Relaxed structures: Fm-3m NiSi2(110) on F-43m ZnS(110)

1 cell of NiSi2(110) on 1 of ZnS(110), with [1-10] along [1-10]; the film is strained by −0.1% and −0.1% in the plane and +0.2% along its normal. The learned potential PET-MAD placed the film on the substrate, for up to three pairs of terminations. DFT then relaxed up to 6 Å on each side of the interface, with the rest of the substrate held and the rest of the film rigid, and the same atoms of each slab alone.

The interface (7 Ni, 10 S, 14 Si and 10 Zn atoms), relaxed in r2SCAN+rVV10:
41
Lattice="3.7975 0 0 0 5.3705 0 0 0 44.8" pbc="T T F"
S 3.796 4.121 7.103
Zn 1.896 3.067 7.668
Zn 0.002 5.366 9.043
S 1.9 1.343 9.144
S 0.001 4.047 11.001
Zn 1.9 2.696 11.05
Zn 0 0 12.921
S 1.899 1.343 12.921
Zn 1.899 2.685 14.82
S 0 4.028 14.82
Zn 0 0 16.719
S 1.899 1.343 16.719
Zn 1.899 2.685 18.617
S 0 4.028 18.617
S 1.895 1.327 20.501
Zn 3.794 5.367 20.52
Zn 1.893 2.698 22.367
S 3.791 4.007 22.406
S 1.889 1.229 24.186
Zn 3.787 5.081 24.485
Si 1.885 2.237 26.216
Ni 3.784 3.564 26.449
Si 1.885 4.731 26.437
Ni 1.885 0.871 28.185
Si 3.783 2.188 28.201
Si 3.784 4.888 28.27
Si 1.884 2.186 30.095
Si 1.884 4.88 30.093
Ni 3.783 3.528 30.15
Ni 1.884 0.835 32.015
Si 3.784 2.18 32.015
Si 3.781 4.861 32.014
Si 1.884 2.193 33.893
Ni 3.782 3.522 33.901
Si 1.884 4.85 33.894
Ni 1.885 0.838 35.693
Si 3.784 2.175 35.847
Si 3.784 4.872 35.845
Ni 3.786 3.525 37.633
Si 1.888 2.099 37.745
Si 1.888 4.949 37.742

The strained slab of Fm-3m NiSi2(110) alone (7 Ni and 14 Si atoms), relaxed in r2SCAN+rVV10:
21
Lattice="3.7975 0 0 0 5.3705 0 0 0 25.6" pbc="T T F"
Si 1.882 2.095 7.081
Si 1.882 4.937 7.081
Ni 3.781 3.516 7.161
Si 3.78 2.166 8.954
Si 3.78 4.866 8.954
Ni 1.882 0.831 9.111
Si 1.881 2.183 10.915
Ni 3.78 3.516 10.896
Si 1.881 4.848 10.915
Ni 1.88 0.83 12.803
Si 3.78 2.175 12.804
Si 3.778 4.856 12.803
Si 1.88 2.187 14.681
Ni 3.779 3.516 14.689
Si 1.881 4.845 14.682
Ni 1.882 0.833 16.482
Si 3.781 2.17 16.635
Si 3.781 4.867 16.633
Ni 3.782 3.52 18.422
Si 1.885 2.094 18.533
Si 1.884 4.944 18.531
